Relaxed structures: AlP/In0.0625Al0.9375As0.375P0.625 on AlP(001)

Each layer is strained to the substrate's lattice, and an alloy is one quasirandom cell.

Bulk In0.0625Al0.9375As0.375P0.625, strained in its (001) plane (15 Al, 6 As, 1 In and 10 P atoms), relaxed in r2SCAN+rVV10:
32
Lattice="7.7259 0 0 0 7.7259 0 0 0 11.3171" pbc="T T T"
Al 3.857 3.818 0.743
Al 3.857 0.048 0.75
Al 0.007 3.859 0.79
In 0.004 7.724 0.788
P 1.946 3.848 2.145
P 5.78 3.848 2.145
P 2.043 0.015 2.232
P 5.683 0.015 2.233
Al 1.991 5.778 3.519
Al 5.733 5.778 3.535
Al 1.947 1.948 3.563
Al 5.779 1.948 3.579
P 0.012 1.933 4.928
As 0.01 5.794 4.928
P 3.851 1.944 4.95
P 3.85 5.782 4.952
Al 3.823 0.003 6.307
Al 3.821 3.861 6.309
Al 0.043 0.048 6.351
Al 0.043 3.817 6.351
P 1.957 3.848 7.738
As 5.77 3.847 7.734
P 1.95 0.015 7.752
As 5.78 0.016 7.752
Al 1.997 1.941 9.145
Al 1.955 5.785 9.099
Al 5.728 1.942 9.221
Al 5.773 5.784 9.174
As 0.017 2.026 10.543
As 0.02 5.694 10.544
P 3.843 1.93 10.636
As 3.844 5.8 10.638

A superlattice of the two layers (46 Al, 7 As, 2 In and 41 P atoms), relaxed in r2SCAN:
96
Lattice="7.7258 0 0 0 7.7258 0 0 0 33.366" pbc="T T T"
Al 3.865 0.003 0.651
Al 7.724 0.036 0.668
Al 7.724 3.829 0.677
Al 3.865 3.861 0.685
P 1.936 0.007 2.029
P 5.79 0.007 2.032
P 1.929 3.857 2.044
P 5.796 3.857 2.048
Al 1.936 1.929 3.411
Al 5.79 1.929 3.413
Al 1.929 5.798 3.4
Al 5.797 5.798 3.402
P 0 1.93 4.774
P 3.862 1.931 4.783
P 0 5.796 4.771
P 3.862 5.795 4.769
Al 0 0 6.14
Al 0 3.864 6.14
Al 3.863 3.866 6.144
Al 3.863 7.723 6.144
P 1.93 3.864 7.512
P 5.796 3.864 7.512
P 1.929 7.725 7.508
P 5.797 7.725 7.508
Al 1.928 1.929 8.877
Al 5.797 1.929 8.878
Al 1.928 5.797 8.878
Al 5.797 5.797 8.879
P 3.862 1.922 10.238
P 3.862 5.803 10.239
P 0 1.928 10.253
P 0 5.797 10.252
Al 3.862 0 11.622
Al 0.001 3.864 11.618
Al 3.862 3.863 11.586
Al 0.001 7.724 11.629
P 1.95 3.864 12.965
P 5.775 3.864 12.961
P 1.934 7.724 13.002
P 5.792 7.724 12.999
Al 1.946 1.948 14.349
Al 5.78 1.948 14.344
Al 1.953 5.777 14.357
Al 5.773 5.777 14.352
P 3.866 1.932 15.744
P 7.723 2.031 15.669
P 7.723 5.692 15.668
P 3.866 5.795 15.763
Al 3.868 0.012 17.133
Al 3.868 3.853 17.13
Al 7.721 3.862 17.138
In 7.72 7.723 17.14
P 1.936 3.855 18.504
P 5.789 3.855 18.526
P 2.034 0.008 18.592
P 5.691 0.008 18.614
Al 1.947 1.949 19.922
Al 1.982 5.777 19.891
Al 5.741 5.776 19.92
Al 5.78 1.949 19.951
P 0.016 1.934 21.299
P 3.848 1.943 21.318
As 0.013 5.794 21.315
P 3.846 5.782 21.323
Al 3.821 0.003 22.681
Al 0.044 0.051 22.729
Al 0.044 3.813 22.73
Al 3.82 3.859 22.684
P 1.95 0.016 24.13
As 5.779 0.017 24.13
P 1.958 3.847 24.116
As 5.769 3.846 24.113
Al 1.997 1.941 25.525
Al 1.954 5.785 25.476
Al 5.728 1.942 25.604
Al 5.773 5.784 25.555
As 0.02 2.026 26.926
As 0.022 5.695 26.926
P 3.841 1.929 27.016
As 3.841 5.801 27.019
Al 3.852 3.817 28.439
Al 3.851 0.05 28.451
Al 0.011 3.859 28.491
In 0.009 7.723 28.493
P 5.777 3.847 29.833
P 2.047 0.017 29.949
P 5.678 0.017 29.928
P 1.949 3.847 29.855
Al 2.001 5.775 31.234
Al 5.724 5.775 31.221
Al 1.951 1.951 31.287
Al 5.775 1.952 31.273
P 7.722 1.936 32.629
As 7.722 5.792 32.609
P 3.867 1.953 32.67
P 3.867 5.774 32.669
